Relaxed point defects in Te5Ca7Sb4Cd4 (P-3m1)

Each is one defect in a periodic cell, named by the atoms that it adds and removes. Nearby atoms may have rearranged, and its site needn't be the most stable one. Unless it was free, the lattice is the bulk crystal's, which may come from another functional.

One Te vacancy (Ca28Cd16Sb16Te19), relaxed in r2SCAN+rVV10:
79
Lattice="-9.1383 0 0 4.5691 -7.914 0 0 0 33.6302" pbc="T T T"
Ca -4.569 -5.276 1.789
Ca 0 -5.286 1.771
Ca -6.845 -1.314 1.771
Ca -2.293 -1.314 1.771
Te -2.282 -6.596 3.585
Te 2.282 -6.596 3.585
Te -4.569 -2.635 3.585
Te 0 -2.638 3.568
Ca -2.282 -3.955 5.387
Ca 2.282 -3.955 5.387
Ca -4.569 0 5.394
Ca 0 -0.003 5.387
Sb -4.569 -5.276 7.195
Sb 0 -5.275 7.201
Sb -6.855 -1.32 7.201
Sb -2.284 -1.32 7.201
Cd -2.285 -6.594 8.274
Cd 2.285 -6.594 8.274
Cd -4.569 -2.639 8.274
Cd 0 -2.638 8.279
Cd -4.569 -5.276 10.179
Cd 0 -5.276 10.183
Cd -6.854 -1.319 10.183
Cd -2.285 -1.319 10.183
Sb -2.285 -6.595 11.255
Sb 2.285 -6.595 11.255
Sb -4.569 -2.639 11.255
Sb 0 -2.638 11.258
Ca -2.285 -3.957 13.065
Ca 2.285 -3.957 13.065
Ca -4.569 0 13.064
Ca 0 0 13.065
Te -4.569 -5.276 14.942
Te 0 -5.276 14.94
Te -6.853 -1.319 14.94
Te -2.285 -1.319 14.94
Ca -2.285 -3.957 16.822
Ca 2.285 -3.957 16.822
Ca -4.569 0 16.823
Ca 0 0.001 16.822
Te -2.283 -6.596 18.698
Te 2.283 -6.596 18.698
Te -4.569 -2.636 18.698
Te 0 -2.638 18.693
Ca -2.282 -3.955 20.579
Ca 2.282 -3.955 20.579
Ca -4.569 0 20.587
Ca 0 -0.003 20.579
Sb -4.569 -5.276 22.376
Sb 0 -5.267 22.392
Sb -6.862 -1.324 22.392
Sb -2.277 -1.324 22.392
Cd -2.28 -6.597 23.455
Cd 2.28 -6.597 23.455
Cd -4.569 -2.633 23.455
Cd 0 -2.638 23.502
Cd -4.569 -5.276 25.343
Cd 0 -5.263 25.38
Cd -6.865 -1.326 25.38
Cd -2.273 -1.326 25.38
Sb -2.292 -6.591 26.439
Sb 2.292 -6.591 26.439
Sb -4.569 -2.646 26.439
Sb 0 -2.638 26.493
Ca -4.569 0 28.219
Ca -4.569 -7.865 28.261
Ca -6.811 -3.981 28.261
Ca -2.327 -3.981 28.261
Te 0 -5.276 30.017
Te -6.853 -1.319 30.017
Te -2.285 -1.319 30.017
Ca -2.306 -6.583 31.78
Ca 2.306 -6.583 31.78
Ca -4.569 -2.662 31.78
Ca 0 -2.638 31.809
Te -4.569 -7.9 33.593
Te -6.842 -3.964 33.593
Te -2.297 -3.964 33.593
Te -4.569 0 33.574
